Relaxed surfaces of NiTiO3 (R3c)

Miller indices refer to the conventional cell with roughly a = 5.0 Å, c = 13.7 Å. A slab's termination, or an adsorbate's site, needn't be the most stable one. Unless it was free, the lattice is the bulk crystal's, which may come from another functional.

A (10-14) slab (16 Ni, 48 O and 16 Ti atoms), relaxed in r2SCAN+U with the first 36 atoms held:
80
Lattice="8.9639 0 0 3.3084 8.331 0 0 0 25.5294" pbc="T T F"
O 8.57 0.78 10.793
O 3.648 1.429 10.793
O 5.742 4.946 10.793
O 9.784 5.594 10.793
Ni 1.603 1.088 11.092
Ni 4.671 3.171 11.092
Ni 7.739 5.253 11.092
Ni 10.807 7.336 11.092
Ti 7.318 1.925 11.552
Ti 10.386 4.008 11.552
Ti 4.49 6.09 11.552
Ti 7.558 8.173 11.552
O 6.044 0.234 11.832
O 8.344 3.449 11.832
O 3.217 4.399 11.832
O 5.516 7.614 11.832
O 1.609 2.26 12.765
O 5.763 2.744 12.765
O 7.745 6.426 12.765
O 2.935 6.91 12.765
O 3.847 0.617 13.501
O 7.889 1.265 13.501
O 9.984 4.782 13.501
O 5.061 5.431 13.501
Ni 5.844 0.925 13.8
Ni 8.912 3.008 13.8
Ni 3.016 5.09 13.8
Ni 6.085 7.173 13.8
Ti 2.595 1.762 14.259
Ti 5.663 3.845 14.259
Ti 8.731 5.927 14.259
Ti 11.799 8.01 14.259
O 1.322 0.07 14.54
O 3.622 3.286 14.54
O 7.458 4.236 14.54
O 9.758 7.451 14.54
O 6.167 3.102 7.42
O 8.129 6.649 7.399
O 4.333 0.946 8.12
O 8.448 1.669 8.137
O 10.46 4.982 8.077
O 5.297 5.822 8.077
Ni 6.34 1.375 8.273
Ni 6.564 7.4 8.309
Ni 9.306 3.398 8.491
Ni 3.372 5.336 8.514
Ti 6.055 4.254 8.689
Ti 9.157 6.199 8.682
O 1.807 0.42 8.949
O 10.373 7.812 8.884
Ti 8.856 0.2 9.019
Ti 3.217 1.914 9.022
O 4.033 3.585 9.101
O 7.925 4.595 9.146
O 1.496 2.863 10.034
O 3.48 6.616 10.041
O 6.327 2.365 10.081
O 7.65 7.13 10.058
O 5.777 2.032 15.426
O 1.098 2.6 15.388
O 2.993 6.284 15.427
O 7.216 6.729 15.451
O 5.313 4.601 16.146
O 8.112 0.456 16.212
O 3.159 1.196 16.237
Ni 4.245 2.951 16.415
Ni 7.226 4.65 16.517
O 9.18 5.189 16.472
Ni 1.088 0.876 16.594
Ni 10.286 6.962 16.58
Ti 6.997 7.889 16.827
Ti 6.692 1.413 16.906
Ti 10.24 3.639 16.972
Ti 3.869 5.926 17.057
O 3.035 4.121 17.329
O 5.343 7.273 17.401
O 8.764 8.281 17.417
O 7.033 2.97 17.58
O 9.861 2.308 17.987
O 11.593 6.622 18.021

A (11-20) slab (10 Ni, 30 O and 10 Ti atoms), relaxed in r2SCAN+U:
50
Lattice="5.4458 0 0 0.7912 7.3742 0 0 0 26.7019" pbc="T T F"
O 5.007 6.732 7.428
O 1.29 3.981 7.564
O 2.597 1.744 7.705
Ti 2.908 0.002 8.336
Ni 1.027 5.808 8.303
Ni 0.704 2.182 8.376
Ti 2.838 3.59 8.449
O 3.027 5.471 8.858
O 0.786 0.314 9.125
O 4.576 3.017 9.281
O 3.587 0.323 10.034
O 1.852 2.995 9.956
O 5.777 5.435 10.165
Ti 0.048 0.027 10.789
Ni 3.827 5.864 10.793
Ni 3.472 2.161 10.859
Ti 5.754 3.725 10.874
O 5.386 1.733 11.533
O 3.92 4.018 11.695
O 2.258 6.684 11.789
O 4.961 6.681 12.392
O 1.189 4.003 12.494
O 2.648 1.731 12.67
Ni 1.116 5.854 13.341
Ti 3.525 7.369 13.313
Ni 0.721 2.166 13.361
Ti 3.129 3.682 13.389
O 3.043 5.418 14.032
O 0.794 0.315 14.208
O 4.565 2.994 14.31
O 1.862 2.997 14.913
O 3.525 0.331 15.007
O 5.782 5.42 15.169
Ti 5.359 0.038 15.828
Ni 3.867 5.848 15.843
Ni 3.431 2.177 15.909
Ti 0.444 3.714 15.914
O 5.381 1.748 16.537
O 3.983 4.011 16.668
O 2.247 6.683 16.746
O 4.972 6.704 17.421
O 1.181 4.001 17.577
O 2.631 1.784 17.844
Ni 1.099 5.87 18.326
Ti 3.234 7.277 18.253
Ni 0.631 2.121 18.399
Ti 3.303 3.689 18.366
O 2.993 5.432 18.997
O 0.894 0.294 19.138
O 4.611 3.045 19.274

A (10-14) slab (8 Ni, 24 O and 8 Ti atoms, net moment 1.5 μB), relaxed in r2SCAN+U with the first 16 atoms held:
40
Lattice="5.0347 0 0 0 7.4165 0 0 0 24.5972" pbc="T T F"
O 4.168 0.112 10.793
O 0.867 3.82 10.793
Ni 0 1.937 11.092
Ni 0 5.645 11.092
Ti 2.517 3.427 11.552
Ti 2.517 7.135 11.552
O 1.833 1.424 11.832
O 3.202 5.132 11.832
O 4.068 2.601 12.765
O 0.966 6.309 12.765
O 1.651 3.53 13.501
O 3.384 7.238 13.501
Ni 2.517 1.646 13.8
Ni 2.517 5.355 13.8
Ti 0 3.137 14.259
Ti 0 6.845 14.259
O 4.104 3.039 7.468
O 1.062 6.706 7.52
O 3.348 0.31 8.146
O 1.735 4.209 8.178
Ni 2.572 2.28 8.362
Ni 2.525 5.986 8.359
Ti 0.043 3.695 8.729
Ti 0.009 7.394 8.768
O 0.763 1.725 9.135
O 4.238 5.442 9.124
O 3.475 2.861 10.129
O 1.557 6.569 10.122
O 0.715 1.162 14.617
O 4.336 4.865 14.611
O 1.532 5.985 15.524
O 3.547 2.281 15.566
O 4.274 6.993 16.331
Ni 0.137 1.35 16.512
Ni 4.93 5.054 16.527
O 0.733 3.253 16.566
Ti 2.563 3.013 16.949
Ti 2.577 6.594 16.866
O 1.866 0.757 17.421
O 3.1 4.793 17.502

A (11-26) slab (14 Ni, 42 O and 14 Ti atoms), relaxed in r2SCAN+U with the first 30 atoms held:
70
Lattice="7.4165 0 0 -3.4178 8.0226 0 0 0 27.1221" pbc="T T F"
O 6.004 1.092 11.21
Ti 0.59 1.831 11.243
Ti 4.299 1.831 11.243
O 3.763 6.165 11.277
O 4.692 3.641 11.4
O 0.054 3.245 12.324
O -1.122 5.664 12.447
O 0.983 0.533 12.514
Ni -0.609 7.639 12.525
Ni 3.099 7.639 12.525
O 2.586 4.376 12.909
Ti 0.881 5.115 12.942
Ti 4.589 5.115 12.942
O 3.763 1.426 12.976
O 1.274 6.924 13.099
O 4.053 6.528 14.023
O 6.294 0.925 14.146
Ni -0.609 2.9 14.224
Ni 3.099 2.9 14.224
O 4.982 3.817 14.213
Ti 0.881 0.375 14.641
Ti 4.589 0.375 14.641
O -0.832 7.659 14.608
O 0.345 4.709 14.675
O 1.274 2.185 14.798
O 4.053 1.789 15.722
O 2.876 4.208 15.845
Ni -0.319 6.183 15.923
Ni 3.389 6.183 15.923
O 1.564 7.1 15.912
O 5.761 3.376 7.19
O 2.032 2.745 7.645
Ti 4.026 3.319 7.891
Ti 0.206 3.545 7.88
O 0.544 5.24 7.978
O 3.685 4.753 8.871
O 4.364 1.949 9.026
O 2.307 7.181 8.996
Ni 2.427 1.255 9.113
Ni 6.18 1.058 9.214
O 0.654 0.407 9.472
O -0.282 2.921 9.527
Ti 0.659 6.49 9.516
O -1.408 5.994 9.56
Ti 4.289 6.532 9.595
O 3.449 0.02 10.448
O 2.291 2.424 10.704
Ni -0.912 4.408 10.85
O 1.03 5.249 10.758
Ni 2.845 4.359 10.864
O 0.358 0.004 16.335
O -0.828 2.889 16.321
Ti 1.167 3.596 16.434
Ti 4.861 3.679 16.396
O -2.128 5.451 16.428
O 0.56 5.046 17.44
O 1.594 2.354 17.594
O -0.505 7.527 17.603
Ni -0.323 1.419 17.686
Ni 3.447 1.475 17.673
O 3.205 6.229 17.926
O 4.262 3.282 18.068
Ti 1.442 7.019 18.138
Ti -2.308 7.084 18.147
O 5.272 0.744 18.197
Ni 3.745 4.789 19.038
O 0.558 0.361 19.083
Ni -0.236 5.126 19.223
O -2.003 5.644 19.381
O 1.133 6.264 19.736

A (11-23) slab (10 Ni, 30 O and 10 Ti atoms), relaxed in r2SCAN+U with the first 20 atoms held:
50
Lattice="5.4458 0 0 2.3273 8.404 0 0 0 26.3356" pbc="T T F"
Ti 0.804 1.285 11.109
O 4.323 1.928 11.768
Ni 3.825 6.481 11.942
O 5.757 7.285 11.855
O 4.955 4.72 12.015
O 1.6 2.633 12.112
Ti 3.527 3.548 12.213
O 2.233 5.245 12.272
O 3.034 8.318 12.359
Ni 4.22 0.339 13.047
Ti 6.25 5.81 13.318
O 4.323 6.453 13.977
O 3.43 3.406 14.064
O 2.628 0.84 14.224
Ni 1.497 2.602 14.151
O 7.046 7.157 14.32
Ti 3.527 8.072 14.422
O 5.351 1.365 14.481
O 6.152 4.438 14.568
Ni 4.22 4.864 15.256
O 0.676 1.476 7.343
O 1.908 4.305 7.563
O 4.478 4.174 7.741
Ti 5.988 3.148 7.913
Ni 1.006 0.032 8.521
Ti 3.165 4.958 8.704
O 4.081 6.681 9.22
O 6.816 5.873 9.647
O 4.842 0.214 9.67
O 5.735 2.792 9.734
Ni 3.836 1.95 9.827
O 2.206 0.766 9.96
Ti 5.841 7.297 10.009
O 3.053 3.769 10.118
Ni 6.582 4.243 10.862
Ti 3.905 1.876 15.592
O 2.028 2.491 16.175
O 3.352 7.922 16.198
Ni 6.923 7.136 16.336
O 4.691 3.288 16.571
O 2.632 5.418 16.588
O 3.812 0.518 16.757
Ti 1.224 4.134 16.769
O 5.454 5.865 16.769
Ni 1.928 0.82 17.363
Ti 3.967 6.308 17.877
O 1.096 3.622 18.427
Ni 4.663 3.533 18.537
O 4.01 7.882 18.664
O 3.896 5.063 19.123
